Relaxed structures from a DFT study of Ta(NMe2)5 adsorbed on bare Mo(110)

They can include metastable forms and reference structures, such as a clean host or a free molecule. Learned potentials proposed many of the starting structures, and made any amorphous part.

A slab (C10H30Mo64N5Ta), relaxed in r2SCAN+rVV10 with the first 32 atoms held:
110
Lattice="10.8912 0 0 -3.6304 10.2683 0 0 0 31" pbc="T T F"
Mo 0.908 1.284 5
Mo 3.63 1.284 5
Mo 6.353 1.284 5
Mo 9.076 1.284 5
Mo 0 3.851 5
Mo 2.723 3.851 5
Mo 5.446 3.851 5
Mo 8.168 3.851 5
Mo -0.908 6.418 5
Mo 1.815 6.418 5
Mo 4.538 6.418 5
Mo 7.261 6.418 5
Mo -1.815 8.985 5
Mo 0.908 8.985 5
Mo 3.63 8.985 5
Mo 6.353 8.985 5
Mo 0 0 7.223
Mo 2.723 0 7.223
Mo 5.446 0 7.223
Mo 8.168 0 7.223
Mo -0.908 2.567 7.223
Mo 1.815 2.567 7.223
Mo 4.538 2.567 7.223
Mo 7.261 2.567 7.223
Mo -1.815 5.134 7.223
Mo 0.908 5.134 7.223
Mo 3.63 5.134 7.223
Mo 6.353 5.134 7.223
Mo -2.723 7.701 7.223
Mo 0 7.701 7.223
Mo 2.723 7.701 7.223
Mo 5.446 7.701 7.223
Mo 3.621 1.295 9.423
Mo 1.805 6.425 9.442
Mo 4.532 6.422 9.438
Mo 7.262 6.419 9.45
Mo 3.616 8.996 9.442
Mo 6.341 8.99 9.442
Mo 0.934 1.26 9.468
Mo 6.329 1.303 9.479
Mo 9.07 1.29 9.458
Mo 0.033 3.826 9.469
Mo 2.738 3.837 9.47
Mo 8.181 3.843 9.45
Mo 5.459 3.852 9.452
Mo -0.891 6.405 9.452
Mo -1.815 8.98 9.461
Mo 0.878 9.007 9.475
Mo 3.651 5.184 11.533
Mo 6.379 5.168 11.524
Mo 2.742 7.703 11.535
Mo 8.148 7.672 11.523
Mo 7.306 2.554 11.617
Mo 9.962 2.557 11.576
Mo 0.885 5.137 11.608
Mo 9.077 5.114 11.566
Mo 0.017 7.648 11.601
Mo 5.414 7.721 11.564
Mo 4.533 10.245 11.566
Mo 7.206 10.258 11.571
Mo 5.35 0.043 11.659
Mo 4.532 2.623 11.747
Mo 1.88 2.49 11.801
Mo -0.925 10.257 11.787
H 1.994 9.264 13.399
H 2.071 5.013 13.528
H -0.838 7.574 13.642
H 6.909 3.664 13.734
H 0.3 4.667 13.708
H -3.286 10.148 13.78
H 6.691 1.879 13.889
N 1.538 2.958 13.917
H -2.923 8.404 13.884
N -1.202 9.662 13.941
H 7.004 0.014 14.031
N 4.902 3.024 13.984
H 5.178 5.137 13.991
H -0.564 2.628 14.095
C 1.331 4.39 14.07
Ta 3.473 1.378 14.175
C 6.329 2.852 14.235
C -2.608 9.407 14.235
C -0.525 8.423 14.319
H 0.549 8.518 14.341
C 2.415 9.791 14.305
H 3.547 4.597 14.41
C 4.596 4.352 14.511
C 0.382 2.403 14.633
H 0.453 1.337 14.775
H 2.715 8.923 14.921
N 5.101 0.367 14.959
H 1.342 4.741 15.113
H 6.58 2.941 15.301
H -0.853 8.067 15.307
H -2.817 9.431 15.317
H 0.286 2.861 15.625
H 4.854 4.409 15.58
N 2.795 1.501 16.109
H 2.631 3.595 16.202
C 5.613 0.612 16.305
H 6.68 0.873 16.274
H -0.703 9.715 16.537
H 5.08 1.423 16.793
C 2.599 2.724 16.852
H 1.897 9.977 16.927
C 2.636 0.381 17.011
H 1.591 0.293 17.351
H 1.641 2.729 17.394
H 3.386 2.852 17.615
H 3.249 0.501 17.918

A slab (C10H30Mo64N5Ta), relaxed in r2SCAN+rVV10 with the first 32 atoms held:
110
Lattice="10.8912 0 0 -3.6304 10.2683 0 0 0 31" pbc="T T F"
Mo 0.908 1.284 5
Mo 3.63 1.284 5
Mo 6.353 1.284 5
Mo 9.076 1.284 5
Mo 0 3.851 5
Mo 2.723 3.851 5
Mo 5.446 3.851 5
Mo 8.168 3.851 5
Mo -0.908 6.418 5
Mo 1.815 6.418 5
Mo 4.538 6.418 5
Mo 7.261 6.418 5
Mo -1.815 8.985 5
Mo 0.908 8.985 5
Mo 3.63 8.985 5
Mo 6.353 8.985 5
Mo 0 0 7.223
Mo 2.723 0 7.223
Mo 5.446 0 7.223
Mo 8.168 0 7.223
Mo -0.908 2.567 7.223
Mo 1.815 2.567 7.223
Mo 4.538 2.567 7.223
Mo 7.261 2.567 7.223
Mo -1.815 5.134 7.223
Mo 0.908 5.134 7.223
Mo 3.63 5.134 7.223
Mo 6.353 5.134 7.223
Mo -2.723 7.701 7.223
Mo 0 7.701 7.223
Mo 2.723 7.701 7.223
Mo 5.446 7.701 7.223
Mo 0.893 1.289 9.423
Mo 6.343 1.291 9.442
Mo 1.806 6.427 9.442
Mo 4.537 6.417 9.45
Mo 0.892 8.994 9.442
Mo 3.624 8.989 9.438
Mo 3.6 1.304 9.476
Mo 9.094 1.274 9.47
Mo 0.031 3.834 9.468
Mo 5.463 3.839 9.452
Mo 8.203 3.828 9.469
Mo 2.727 3.852 9.461
Mo -0.916 6.421 9.458
Mo 7.272 6.409 9.45
Mo -1.842 9.001 9.479
Mo 6.356 8.973 9.452
Mo 3.651 5.163 11.523
Mo 5.423 7.666 11.525
Mo 1.819 10.25 11.535
Mo 4.497 10.232 11.534
Mo 4.594 2.569 11.601
Mo 7.25 2.587 11.607
Mo 6.373 5.141 11.566
Mo -1.813 5.159 11.577
Mo 0.899 5.19 11.571
Mo -2.695 7.664 11.615
Mo 0.02 7.714 11.566
Mo 2.694 7.725 11.564
Mo 2.65 0.076 11.66
Mo 7.206 10.256 11.748
Mo -0.815 2.533 11.8
Mo 1.819 2.587 11.787
H 3.727 0.167 13.403
H 7.758 1.512 13.529
H 4.374 3.405 13.642
H 7.492 3.298 13.701
H 1.13 4.854 13.776
H 7.007 7.67 13.754
N 9.517 2.703 13.914
N 2.285 3.052 13.94
H 2.896 5.094 13.88
H -2.271 8.466 13.882
H -0.405 8.799 14.042
H 5.046 8.821 13.988
N 6.949 9.778 13.986
C 8.098 2.42 14.066
H 9.124 4.794 14.089
Ta 0.764 1.405 14.176
C 2.056 4.462 14.231
C 7.587 8.49 14.241
H 3.948 1.784 14.341
C 3.678 2.828 14.319
C -0.259 9.866 14.311
H 8.65 0.268 14.421
C 5.595 9.626 14.514
C -1.238 3.979 14.627
H -0.209 4.27 14.768
H 0.658 9.876 14.928
N 2.259 0.209 14.963
H 7.77 2.298 15.11
H 3.904 3.256 15.308
H 1.962 4.654 15.313
H 7.601 8.234 15.31
H 9.19 3.918 15.62
H 5.626 9.355 15.58
N 0.418 2.01 16.108
H 9.282 1.46 16.201
H -1.32 8.828 16.287
C -1.43 9.921 16.312
H 2.396 2.578 16.536
C 10.091 1.785 16.85
H -2.373 10.155 16.8
H 3.023 0.037 16.931
C 1.418 2.539 17.009
H 1.148 3.553 17.345
H 9.764 2.688 17.388
H 10.234 1.003 17.616
H 1.511 1.925 17.918

A slab (C10H30Mo64N5Ta), relaxed in r2SCAN+rVV10 with the first 32 atoms held:
110
Lattice="10.8912 0 0 -3.6304 10.2683 0 0 0 31" pbc="T T F"
Mo 0.908 1.284 5
Mo 3.63 1.284 5
Mo 6.353 1.284 5
Mo 9.076 1.284 5
Mo 0 3.851 5
Mo 2.723 3.851 5
Mo 5.446 3.851 5
Mo 8.168 3.851 5
Mo -0.908 6.418 5
Mo 1.815 6.418 5
Mo 4.538 6.418 5
Mo 7.261 6.418 5
Mo -1.815 8.985 5
Mo 0.908 8.985 5
Mo 3.63 8.985 5
Mo 6.353 8.985 5
Mo 0 0 7.223
Mo 2.723 0 7.223
Mo 5.446 0 7.223
Mo 8.168 0 7.223
Mo -0.908 2.567 7.223
Mo 1.815 2.567 7.223
Mo 4.538 2.567 7.223
Mo 7.261 2.567 7.223
Mo -1.815 5.134 7.223
Mo 0.908 5.134 7.223
Mo 3.63 5.134 7.223
Mo 6.353 5.134 7.223
Mo -2.723 7.701 7.223
Mo 0 7.701 7.223
Mo 2.723 7.701 7.223
Mo 5.446 7.701 7.223
Mo 0.905 1.284 9.441
Mo 3.627 1.281 9.449
Mo 6.354 1.283 9.45
Mo 9.078 1.28 9.448
Mo 0.007 3.856 9.449
Mo 8.168 3.851 9.444
Mo 4.53 6.414 9.447
Mo 7.263 6.416 9.445
Mo -1.814 8.985 9.449
Mo 0.913 8.989 9.445
Mo 3.632 8.985 9.443
Mo 6.352 8.987 9.446
Mo 2.701 3.868 9.49
Mo 5.423 3.866 9.469
Mo -0.883 6.401 9.468
Mo 1.832 6.403 9.491
Mo 6.369 5.146 11.546
Mo 2.71 0.005 11.563
Mo 8.159 0.016 11.584
Mo 4.563 2.539 11.58
Mo 7.285 2.535 11.568
Mo 1.767 2.569 11.585
Mo 9.979 2.562 11.564
Mo 9.059 5.116 11.552
Mo -0.017 7.726 11.585
Mo 2.773 7.702 11.59
Mo 5.449 7.705 11.559
Mo 8.14 7.733 11.563
Mo -3.621 10.254 11.582
Mo 1.83 10.267 11.569
Mo 3.556 5.131 11.843
Mo 0.972 5.145 11.86
H -0.955 7.359 13.471
H 5.403 2.888 13.563
H 6.291 5.089 13.832
H -1.784 5.313 13.773
H 0.797 7.777 13.822
H 3.655 2.557 13.934
N 4.215 4.618 13.911
N 0.312 5.706 13.933
H 1.798 2.115 13.963
H 3.592 7.799 14.009
C -0.033 7.11 14.084
C 4.503 3.205 14.171
H -0.772 3.906 14.253
H 5.235 6.44 14.335
C -0.884 4.98 14.356
C 5.378 5.364 14.41
H 0.157 1.974 14.573
H 2.388 8.919 14.661
Ta 2.351 5.102 14.839
C 1.191 2.214 14.871
C 3.068 8.093 14.928
H -0.359 7.373 15.097
H 4.805 3.02 15.206
H 5.6 5.091 15.447
H -1.159 5.223 15.395
N 1.305 3.514 15.48
N 2.363 6.98 15.521
H 1.527 1.418 15.558
H 3.825 8.507 15.615
H -0.509 3.301 16.533
H 0.99 8.227 16.514
C 0.547 3.54 16.715
N 3.362 4.767 16.651
C 1.682 7.401 16.726
H 3.049 2.679 16.786
H 4.226 6.684 16.89
H 0.6 4.518 17.195
H 1.112 6.582 17.169
C 3.529 3.491 17.327
H 0.927 2.798 17.431
H 4.595 3.237 17.44
C 4.146 5.731 17.405
H 2.39 7.763 17.483
H 5.169 5.362 17.58
H 3.116 3.522 18.348
H 3.714 5.906 18.403

A slab (C10H30Mo64N5Ta), relaxed in r2SCAN+rVV10 with the first 32 atoms held:
110
Lattice="10.8912 0 0 -3.6304 10.2683 0 0 0 31" pbc="T T F"
Mo 0.908 1.284 5
Mo 3.63 1.284 5
Mo 6.353 1.284 5
Mo 9.076 1.284 5
Mo 0 3.851 5
Mo 2.723 3.851 5
Mo 5.446 3.851 5
Mo 8.168 3.851 5
Mo -0.908 6.418 5
Mo 1.815 6.418 5
Mo 4.538 6.418 5
Mo 7.261 6.418 5
Mo -1.815 8.985 5
Mo 0.908 8.985 5
Mo 3.63 8.985 5
Mo 6.353 8.985 5
Mo 0 0 7.223
Mo 2.723 0 7.223
Mo 5.446 0 7.223
Mo 8.168 0 7.223
Mo -0.908 2.567 7.223
Mo 1.815 2.567 7.223
Mo 4.538 2.567 7.223
Mo 7.261 2.567 7.223
Mo -1.815 5.134 7.223
Mo 0.908 5.134 7.223
Mo 3.63 5.134 7.223
Mo 6.353 5.134 7.223
Mo -2.723 7.701 7.223
Mo 0 7.701 7.223
Mo 2.723 7.701 7.223
Mo 5.446 7.701 7.223
Mo 0.926 1.282 9.441
Mo 0.002 3.853 9.446
Mo 8.182 3.862 9.422
Mo 7.26 6.414 9.444
Mo -1.827 8.989 9.441
Mo 3.655 1.26 9.46
Mo 6.357 1.292 9.455
Mo 9.082 1.267 9.478
Mo 2.741 3.839 9.465
Mo 5.447 3.85 9.452
Mo -0.903 6.416 9.455
Mo 1.82 6.411 9.454
Mo 4.527 6.432 9.453
Mo 0.913 8.989 9.455
Mo 3.598 9.01 9.473
Mo 6.333 9 9.464
Mo -0.894 2.579 11.54
Mo 6.364 5.115 11.539
Mo -0.002 7.668 11.538
Mo 5.433 7.696 11.539
Mo 2.657 0.002 11.568
Mo 1.806 2.557 11.557
Mo 7.247 2.57 11.64
Mo 0.92 5.128 11.583
Mo 9.051 5.115 11.58
Mo 3.586 5.155 11.596
Mo 2.745 7.698 11.608
Mo 8.156 7.681 11.552
Mo 4.547 2.553 11.728
Mo 7.252 10.177 11.658
Mo 5.474 -0.001 11.758
Mo 8.159 0.125 11.79
N 6.043 10.252 13.443
H -0.651 10.147 13.647
H -0.628 2.034 13.698
H 3.521 4.862 13.749
H -0.048 8.436 13.726
H 8.8 3.735 13.773
H 2.14 7.887 13.822
H 5.626 8.19 13.839
H 5.348 4.796 13.887
N 1.478 9.918 13.892
N 4.356 2.912 13.964
C 0.113 9.474 14.094
Ta 6.146 1.739 14.154
C 4.408 4.353 14.217
C 9.962 1.146 14.283
H 2.273 2.972 14.335
C 6.002 9.096 14.343
C 2.311 8.826 14.411
H 3.364 9.082 14.379
H 8.043 5.179 14.479
H 3.009 1.389 14.597
C 3.171 2.451 14.707
C 8.302 4.121 14.669
H 6.999 8.855 14.737
H -0.075 0.942 14.946
H 9.095 1.439 14.88
N 7.137 3.325 14.996
H 5.33 9.29 15.192
H -0.183 9.422 15.156
H 4.283 4.585 15.283
H 2.033 8.555 15.438
H 9.03 4.111 15.498
H 3.276 2.684 15.777
N 6.411 0.968 16.066
H 6.389 4.918 16.157
H 4.435 0.257 16.26
C 6.641 3.854 16.267
H 8.318 1.749 16.537
H 5.754 3.322 16.611
C 5.345 0.367 16.841
C 7.545 1.113 16.961
H 7.404 3.794 17.054
H 7.993 0.133 17.188
H 1.985 9.652 17.259
H 5.102 1.009 17.704
H 7.241 1.547 17.926

The free adsorbate (C10H30N5Ta), relaxed in r2SCAN+rVV10:
46
C10H30N5Ta
Ta -0.012 0.001 0.053
C 2.783 -0.811 0.843
N 1.638 -1.204 0.038
C 2.01 -2.296 -0.832
H 3.635 -0.504 0.219
H 2.533 0.02 1.503
H 3.126 -1.65 1.465
H 1.195 -2.544 -1.508
H 2.278 -3.198 -0.261
H 2.892 -2.038 -1.439
C 1.067 2.845 0.201
N 1.237 1.533 -0.388
C 2.294 1.535 -1.37
H 1.975 3.145 0.745
H 0.234 2.852 0.905
H 0.872 3.623 -0.553
H 2.464 0.528 -1.754
H 3.239 1.904 -0.942
H 2.058 2.188 -2.226
C -1.519 -1.597 -2.155
N -0.972 -1.554 -0.819
C -1.075 -2.844 -0.17
H -1.504 -0.605 -2.608
H -2.558 -1.96 -2.151
H -0.95 -2.277 -2.81
H -0.615 -2.821 0.819
H -0.587 -3.646 -0.745
H -2.13 -3.132 -0.048
C -1.269 1.037 2.636
N -0.438 0.035 1.991
C 0.041 -0.939 2.958
H -2.124 0.568 3.143
H -1.653 1.748 1.906
H -0.7 1.589 3.396
H 0.608 -0.447 3.76
H -0.799 -1.469 3.429
H 0.689 -1.671 2.481
C -2.875 0.818 -0.43
N -1.495 1.193 -0.692
C -1.46 2.253 -1.674
H -3.389 0.483 -1.343
H -2.93 0.01 0.301
H -3.441 1.674 -0.036
H -2.009 1.969 -2.586
H -1.936 3.171 -1.296
H -0.435 2.484 -1.954

A slab (C10H30Mo64N5Ta), relaxed in rev-vdW-DF2 with the first 32 atoms held:
110
Lattice="10.9054 0 0 -3.6351 10.2817 0 0 0 31.0403" pbc="T T F"
Mo 0.909 1.286 5.006
Mo 3.635 1.286 5.006
Mo 6.361 1.286 5.006
Mo 9.088 1.286 5.006
Mo 0 3.856 5.006
Mo 2.727 3.856 5.006
Mo 5.453 3.856 5.006
Mo 8.179 3.856 5.006
Mo -0.909 6.426 5.006
Mo 1.817 6.426 5.006
Mo 4.544 6.426 5.006
Mo 7.27 6.426 5.006
Mo -1.817 8.997 5.006
Mo 0.909 8.997 5.006
Mo 3.635 8.997 5.006
Mo 6.361 8.997 5.006
Mo 0 0 7.232
Mo 2.727 0 7.232
Mo 5.453 0 7.232
Mo 8.179 0 7.232
Mo -0.909 2.57 7.232
Mo 1.817 2.57 7.232
Mo 4.544 2.57 7.232
Mo 7.27 2.57 7.232
Mo -1.817 5.141 7.232
Mo 0.909 5.141 7.232
Mo 3.635 5.141 7.232
Mo 6.361 5.141 7.232
Mo -2.727 7.711 7.232
Mo 0 7.711 7.232
Mo 2.727 7.711 7.232
Mo 5.453 7.711 7.232
Mo 3.624 1.297 9.435
Mo 4.539 6.431 9.447
Mo 0.939 1.262 9.483
Mo 6.335 1.305 9.493
Mo 9.081 1.292 9.467
Mo 0.034 3.829 9.481
Mo 2.741 3.838 9.484
Mo 8.19 3.849 9.461
Mo 5.466 3.855 9.463
Mo -0.893 6.413 9.463
Mo 1.806 6.433 9.451
Mo 7.27 6.428 9.457
Mo -1.815 8.993 9.473
Mo 0.878 9.02 9.489
Mo 3.621 9.007 9.453
Mo 6.351 9.002 9.453
Mo 3.656 5.19 11.542
Mo 6.388 5.177 11.54
Mo 2.743 7.71 11.548
Mo 8.158 7.681 11.536
Mo 7.314 2.554 11.63
Mo 9.978 2.558 11.587
Mo 0.886 5.139 11.614
Mo 9.084 5.122 11.582
Mo 0.016 7.66 11.612
Mo 5.424 7.729 11.582
Mo 4.537 10.261 11.579
Mo 7.218 10.273 11.58
Mo 5.356 0.045 11.671
Mo 1.891 2.486 11.832
Mo 4.532 2.631 11.778
Mo -0.925 10.269 11.82
H 2.031 9.301 13.455
H 2.115 5.014 13.576
H 0.316 4.69 13.691
H -0.842 7.568 13.679
H 6.94 3.668 13.752
H -3.291 10.15 13.82
H 6.712 1.864 13.863
N 1.537 2.959 13.948
H -2.922 8.398 13.924
N 4.924 3.026 14.012
H 5.205 5.148 14.049
N -1.197 9.666 13.975
H -0.579 2.635 14.09
C 1.343 4.398 14.091
Ta 3.48 1.378 14.227
C 6.357 2.839 14.241
H 3.41 10.278 14.153
C -0.51 8.426 14.348
H 0.573 8.517 14.336
C -2.606 9.408 14.281
C 2.43 9.796 14.393
H 3.572 4.6 14.501
C 4.63 4.35 14.573
C 0.364 2.41 14.651
H 0.429 1.337 14.802
N 5.115 0.375 15.033
H 2.693 8.908 15.014
H 1.308 4.751 15.144
H 6.628 2.898 15.314
H -0.81 8.077 15.359
H -2.809 9.43 15.373
H 0.248 2.881 15.645
H 4.917 4.384 15.645
N 2.79 1.507 16.166
H 2.614 3.613 16.259
C 5.62 0.628 16.384
H 6.692 0.903 16.358
H -0.692 9.725 16.601
H 5.072 1.439 16.875
C 2.566 2.733 16.907
H 1.91 9.998 17.01
C 2.628 0.382 17.07
H 1.569 0.281 17.39
H 1.585 2.73 17.427
H 3.337 2.862 17.699
H 3.223 0.513 17.997

A slab (C10H30Mo64N5Ta), relaxed in vdW-DF2 with the first 32 atoms held:
110
Lattice="11.1831 0 0 -3.7277 10.5435 0 0 0 31.8308" pbc="T T F"
Mo 0.932 1.318 5.134
Mo 3.727 1.318 5.134
Mo 6.523 1.318 5.134
Mo 9.319 1.318 5.134
Mo 0 3.954 5.134
Mo 2.796 3.954 5.134
Mo 5.592 3.954 5.134
Mo 8.387 3.954 5.134
Mo -0.932 6.59 5.134
Mo 1.864 6.59 5.134
Mo 4.66 6.59 5.134
Mo 7.456 6.59 5.134
Mo -1.864 9.226 5.134
Mo 0.932 9.226 5.134
Mo 3.727 9.226 5.134
Mo 6.523 9.226 5.134
Mo 0 0 7.417
Mo 2.796 0 7.417
Mo 5.592 0 7.417
Mo 8.387 0 7.417
Mo -0.932 2.636 7.417
Mo 1.864 2.636 7.417
Mo 4.66 2.636 7.417
Mo 7.456 2.636 7.417
Mo -1.864 5.272 7.417
Mo 0.932 5.272 7.417
Mo 3.727 5.272 7.417
Mo 6.523 5.272 7.417
Mo -2.796 7.907 7.417
Mo 0 7.907 7.417
Mo 2.796 7.907 7.417
Mo 5.592 7.907 7.417
Mo 0.921 1.326 9.737
Mo 3.761 1.297 9.724
Mo 6.489 1.334 9.734
Mo 9.323 1.315 9.683
Mo -0.004 3.942 9.704
Mo 2.829 3.929 9.718
Mo 8.418 3.927 9.724
Mo 5.593 3.952 9.703
Mo -0.937 6.595 9.699
Mo 1.87 6.578 9.687
Mo 4.662 6.587 9.699
Mo 7.456 6.593 9.699
Mo -1.87 9.234 9.701
Mo 0.909 9.248 9.725
Mo 3.702 9.242 9.717
Mo 6.525 9.226 9.698
Mo 8.415 0.011 11.848
Mo 1.886 2.625 11.842
Mo 7.481 2.635 11.848
Mo 0.963 5.296 11.829
Mo -0.008 7.881 11.834
Mo 11.128 0.022 11.856
Mo 3.744 5.292 11.861
Mo 6.523 5.29 11.877
Mo 9.304 5.295 11.857
Mo 2.823 7.885 11.851
Mo 5.609 7.895 11.886
Mo 8.36 7.9 11.868
Mo 4.689 2.626 12.127
Mo -0.94 10.487 12.112
Mo 5.528 0.013 12.203
Mo -0.889 2.725 12.216
N -0.804 3.149 14.261
H 0.256 5.005 14.285
N 4.486 2.97 14.503
H 3.097 8.155 14.515
N 2.263 10.113 14.454
H 4.388 10.145 14.472
N -1.333 10.355 14.474
H 0.284 0.048 14.556
Ta 4.242 0.849 14.606
H 7.344 1.186 14.649
H 2.392 3.394 14.646
H 3.422 4.823 14.571
H 1.331 8.189 14.571
H 1.181 1.558 14.715
H -0.566 8.36 14.69
H 6.606 3.013 14.812
C 7.273 0.145 14.934
H 9.501 1.326 14.87
H -2.31 8.5 14.858
C 2.224 8.694 14.92
C 1.185 0.507 14.992
C 3.343 3.805 14.982
C -0.318 4.357 14.953
H 5.816 4.577 14.953
C -1.356 8.988 15.091
C 5.712 3.51 15.179
C 9.744 2.297 15.283
H -1.156 4.955 15.349
H 8.826 2.763 15.677
H 0.326 4.09 15.808
H 7.396 0.065 16.021
H 2.272 8.612 16.012
H 1.107 0.408 16.081
H 10.416 2.151 16.144
H 3.341 3.886 16.076
H -1.246 9.056 16.182
H 5.645 3.377 16.268
N 4.366 0.745 16.713
H 2.594 1.951 16.795
H 2.31 10.091 17.271
C 3.31 1.468 17.458
C 5.241 0.125 17.721
H 2.746 0.784 18.11
H 3.742 2.25 18.102
H 5.702 0.889 18.368
H 0.941 9.995 18.378

A slab (C10H30Mo64N5Ta), relaxed in rev-vdW-DF2 with the first 32 atoms held:
110
Lattice="10.9054 0 0 -3.6351 10.2817 0 0 0 31.0403" pbc="T T F"
Mo 0.909 1.286 5.006
Mo 3.635 1.286 5.006
Mo 6.361 1.286 5.006
Mo 9.088 1.286 5.006
Mo 0 3.856 5.006
Mo 2.727 3.856 5.006
Mo 5.453 3.856 5.006
Mo 8.179 3.856 5.006
Mo -0.909 6.426 5.006
Mo 1.817 6.426 5.006
Mo 4.544 6.426 5.006
Mo 7.27 6.426 5.006
Mo -1.817 8.997 5.006
Mo 0.909 8.997 5.006
Mo 3.635 8.997 5.006
Mo 6.361 8.997 5.006
Mo 0 0 7.232
Mo 2.727 0 7.232
Mo 5.453 0 7.232
Mo 8.179 0 7.232
Mo -0.909 2.57 7.232
Mo 1.817 2.57 7.232
Mo 4.544 2.57 7.232
Mo 7.27 2.57 7.232
Mo -1.817 5.141 7.232
Mo 0.909 5.141 7.232
Mo 3.635 5.141 7.232
Mo 6.361 5.141 7.232
Mo -2.727 7.711 7.232
Mo 0 7.711 7.232
Mo 2.727 7.711 7.232
Mo 5.453 7.711 7.232
Mo 8.191 3.864 9.434
Mo 0.926 1.282 9.451
Mo 3.664 1.261 9.473
Mo 6.366 1.293 9.469
Mo 9.092 1.266 9.492
Mo 2.747 3.841 9.477
Mo 0.002 3.857 9.455
Mo 5.454 3.851 9.464
Mo -0.905 6.423 9.463
Mo 1.822 6.42 9.464
Mo 4.534 6.438 9.461
Mo 7.268 6.421 9.453
Mo -1.83 9.002 9.452
Mo 0.915 9.002 9.467
Mo 3.602 9.025 9.488
Mo 6.339 9.012 9.476
Mo -0.893 2.584 11.548
Mo 2.659 0.003 11.578
Mo 1.809 2.563 11.567
Mo 0.919 5.137 11.597
Mo 6.37 5.123 11.553
Mo 9.066 5.126 11.591
Mo 3.596 5.161 11.601
Mo -0.001 7.677 11.551
Mo 2.749 7.705 11.616
Mo 5.436 7.702 11.551
Mo 8.168 7.69 11.565
Mo 7.251 2.571 11.663
Mo 7.258 10.19 11.672
Mo 8.165 0.13 11.825
Mo 4.566 2.552 11.761
Mo 1.841 10.276 11.786
N 6.06 10.263 13.474
H -0.63 2.043 13.721
H -0.665 10.109 13.688
H 8.771 3.701 13.789
H 3.578 4.907 13.814
H -0.045 8.394 13.75
H 2.174 7.865 13.867
H 5.676 8.181 13.852
N 1.476 9.894 13.916
N 4.351 2.918 13.985
H 5.405 4.78 13.956
C 0.113 9.438 14.132
Ta 6.126 1.704 14.203
C 9.997 1.145 14.318
H 2.253 3.051 14.288
C 4.446 4.355 14.283
C 2.333 8.821 14.448
H 3.39 9.095 14.399
C 6.034 9.096 14.37
H 2.918 1.418 14.514
H 8.022 5.14 14.538
C 3.122 2.475 14.676
C 8.302 4.076 14.713
H 7.043 8.868 14.767
H 9.137 1.431 14.943
H -0.029 0.942 14.963
N 7.153 3.265 15.08
H 5.353 9.272 15.226
H -0.171 9.373 15.204
H 4.326 4.558 15.366
H 9.065 4.071 15.521
H 2.07 8.562 15.491
H 3.196 2.669 15.765
N 6.304 0.934 16.132
H 4.253 0.421 16.301
H 6.465 4.863 16.287
C 6.702 3.785 16.376
H 8.288 1.519 16.594
H 5.81 3.263 16.742
C 5.18 0.405 16.884
C 7.451 0.96 17.024
H 7.496 3.702 17.143
H 4.167 10.21 17.24
H 1.711 9.653 17.254
H 5.003 1.029 17.786
H 7.198 1.415 18.003

A slab (C10H30Mo64N5Ta), relaxed in vdW-DF2 with the first 32 atoms held:
110
Lattice="11.1831 0 0 -3.7277 10.5435 0 0 0 31.8308" pbc="T T F"
Mo 0.932 1.318 5.134
Mo 3.727 1.318 5.134
Mo 6.523 1.318 5.134
Mo 9.319 1.318 5.134
Mo 0 3.954 5.134
Mo 2.796 3.954 5.134
Mo 5.592 3.954 5.134
Mo 8.387 3.954 5.134
Mo -0.932 6.59 5.134
Mo 1.864 6.59 5.134
Mo 4.66 6.59 5.134
Mo 7.456 6.59 5.134
Mo -1.864 9.226 5.134
Mo 0.932 9.226 5.134
Mo 3.727 9.226 5.134
Mo 6.523 9.226 5.134
Mo 0 0 7.417
Mo 2.796 0 7.417
Mo 5.592 0 7.417
Mo 8.387 0 7.417
Mo -0.932 2.636 7.417
Mo 1.864 2.636 7.417
Mo 4.66 2.636 7.417
Mo 7.456 2.636 7.417
Mo -1.864 5.272 7.417
Mo 0.932 5.272 7.417
Mo 3.727 5.272 7.417
Mo 6.523 5.272 7.417
Mo -2.796 7.907 7.417
Mo 0 7.907 7.417
Mo 2.796 7.907 7.417
Mo 5.592 7.907 7.417
Mo 0.946 1.315 9.688
Mo 3.768 1.293 9.728
Mo 6.524 1.324 9.733
Mo 9.321 1.301 9.748
Mo 2.819 3.937 9.721
Mo 5.601 3.942 9.715
Mo -0.001 3.956 9.693
Mo 8.397 3.963 9.672
Mo -0.927 6.592 9.702
Mo 1.867 6.586 9.699
Mo 4.654 6.597 9.697
Mo 7.455 6.583 9.689
Mo -1.878 9.238 9.696
Mo 0.939 9.233 9.715
Mo 6.499 9.244 9.727
Mo 3.687 9.26 9.739
Mo 1.852 2.625 11.844
Mo -0.913 2.669 11.823
Mo 6.532 5.256 11.846
Mo -0.005 7.873 11.847
Mo 5.571 7.87 11.827
Mo 2.728 0.009 11.858
Mo 0.942 5.278 11.882
Mo 3.68 5.286 11.865
Mo 9.293 5.256 11.87
Mo 2.813 7.897 11.885
Mo 8.389 7.889 11.859
Mo 7.413 2.617 12.012
Mo 7.454 10.44 11.986
Mo 8.378 0.133 12.146
Mo 4.706 2.616 12.121
Mo 1.896 10.528 12.16
N 6.258 10.499 13.863
H 10.418 2.04 14.175
H 8.936 3.753 14.226
H 5.906 8.409 14.244
H -0.515 10.238 14.272
H 3.637 4.981 14.414
H 0.168 8.608 14.378
N 1.634 10.169 14.386
N 4.434 2.997 14.462
H 5.421 4.901 14.526
H 2.487 8.194 14.472
C 10.303 1.114 14.745
Ta 6.25 1.813 14.697
C 0.284 9.647 14.729
H 2.321 3.062 14.753
C 6.266 9.306 14.76
H 3.007 1.443 14.874
C 4.494 4.442 14.855
H 3.613 9.509 14.856
H 8.322 5.213 15.015
C 2.588 9.175 14.972
C 3.183 2.483 15.111
H 7.28 9.09 15.126
C 8.532 4.139 15.156
H 0.068 0.946 15.278
H 9.513 1.281 15.482
N 7.324 3.398 15.555
H 5.618 9.469 15.632
H 0.103 9.63 15.811
H 9.311 4.061 15.933
H 4.406 4.556 15.943
H 2.388 9.012 16.037
H 3.238 2.603 16.202
N 6.409 1.082 16.681
H 6.73 5.039 16.767
H 4.342 0.641 16.928
C 6.928 3.964 16.873
H 8.437 1.578 17.065
H 6.034 3.486 17.267
C 5.28 0.572 17.473
C 7.608 1.054 17.533
H 7.733 3.858 17.612
H 7.926 0.015 17.725
H 1.688 10.072 17.799
H 5.168 1.174 18.389
H 7.419 1.515 18.514
